Relaxed crystal structures

AgCuGa2O4 (R-3m), relaxed in r2SCAN:
{"group": "R-3m", "cell": {"a": 2.976, "c": 35.771}, "sites": [["Cu", "3a", 0, 0, 0], ["Ag", "3b", 0, 0, 0.5], ["Ga", "6c", 0, 0, 0.2535], ["O", "6c", 0, 0, 0.0517], ["O", "6c", 0, 0, 0.4412]]}

NaCuIn2O4 (P-3m1), relaxed in r2SCAN:
{"group": "P-3m1", "cell": {"a": 3.27, "c": 11.225}, "sites": [["Cu", "1a", 0, 0, 0], ["Na", "1b", 0, 0, 0.5], ["In", "2d", "1/3", "2/3", 0.2588], ["O", "2c", 0, 0, 0.1631], ["O", "2d", "1/3", "2/3", 0.6381]]}

LiCuIn2O4 (P-3m1), relaxed in r2SCAN:
{"group": "P-3m1", "cell": {"a": 3.235, "c": 10.793}, "sites": [["Cu", "1a", 0, 0, 0], ["Li", "1b", 0, 0, 0.5], ["In", "2d", "1/3", "2/3", 0.271], ["O", "2c", 0, 0, 0.1699], ["O", "2d", "1/3", "2/3", 0.6203]]}

Li3Cu2In5O10 (R-3m), relaxed in r2SCAN:
{"group": "R-3m", "cell": {"a": 3.222, "c": 79.75}, "sites": [["Li", "3a", 0, 0, 0], ["Li", "6c", 0, 0, 0.1356], ["Cu", "6c", 0, 0, 0.0678], ["In", "3b", 0, 0, 0.5], ["In", "6c", 0, 0, 0.3644], ["In", "6c", 0, 0, 0.2287], ["O", "6c", 0, 0, 0.317], ["O", "6c", 0, 0, 0.0448], ["O", "6c", 0, 0, 0.0908], ["O", "6c", 0, 0, 0.4527], ["O", "6c", 0, 0, 0.1814]]}

Li3Cu2In5O10 (R3m), relaxed in r2SCAN:
{"group": "R3m", "cell": {"a": 3.253, "c": 82.201}, "sites": [["Cu", "3a", 0, 0, 0], ["Cu", "3a", 0, 0, 0.4681], ["Li", "3a", 0, 0, 0.064], ["Li", "3a", 0, 0, 0.5321], ["Li", "3a", 0, 0, 0.5958], ["In", "3a", 0, 0, 0.7018], ["In", "3a", 0, 0, 0.7657], ["In", "3a", 0, 0, 0.17], ["In", "3a", 0, 0, 0.2338], ["In", "3a", 0, 0, 0.2975], ["O", "3a", 0, 0, 0.0226], ["O", "3a", 0, 0, 0.3834], ["O", "3a", 0, 0, 0.086], ["O", "3a", 0, 0, 0.4461], ["O", "3a", 0, 0, 0.4907], ["O", "3a", 0, 0, 0.8516], ["O", "3a", 0, 0, 0.5542], ["O", "3a", 0, 0, 0.9154], ["O", "3a", 0, 0, 0.6179], ["O", "3a", 0, 0, 0.978]]}

Li3Cu2In5O10 (P2/m), relaxed in r2SCAN:
{"group": "P2/m", "cell": {"a": 5.678, "b": 3.22, "c": 27.324, "beta": 92.06}, "sites": [["Li", "2m", 0.7213, 0, 0.0123], ["Li", "2m", 0.7335, 0, 0.3924], ["Li", "2m", 0.1876, 0, 0.4162], ["Cu", "2m", 0.7326, 0, 0.2022], ["Cu", "2n", 0.229, 0.5, 0.202], ["In", "1g", 0.5, 0, 0.5], ["In", "1f", 0, 0.5, 0.5], ["In", "2m", 0.0472, 0, 0.0936], ["In", "2n", 0.5437, 0.5, 0.0969], ["In", "2m", 0.4145, 0, 0.31], ["In", "2n", 0.9181, 0.5, 0.3078], ["O", "2m", 0.3808, 0, 0.0537], ["O", "2n", 0.8585, 0.5, 0.0522], ["O", "2m", 0.7251, 0, 0.1353], ["O", "2n", 0.2154, 0.5, 0.1347], ["O", "2m", 0.7378, 0, 0.2691], ["O", "2n", 0.2451, 0.5, 0.2693], ["O", "2m", 0.0824, 0, 0.3506], ["O", "2n", 0.6016, 0.5, 0.3519], ["O", "2m", 0.831, 0, 0.4581], ["O", "2n", 0.3182, 0.5, 0.4573]]}
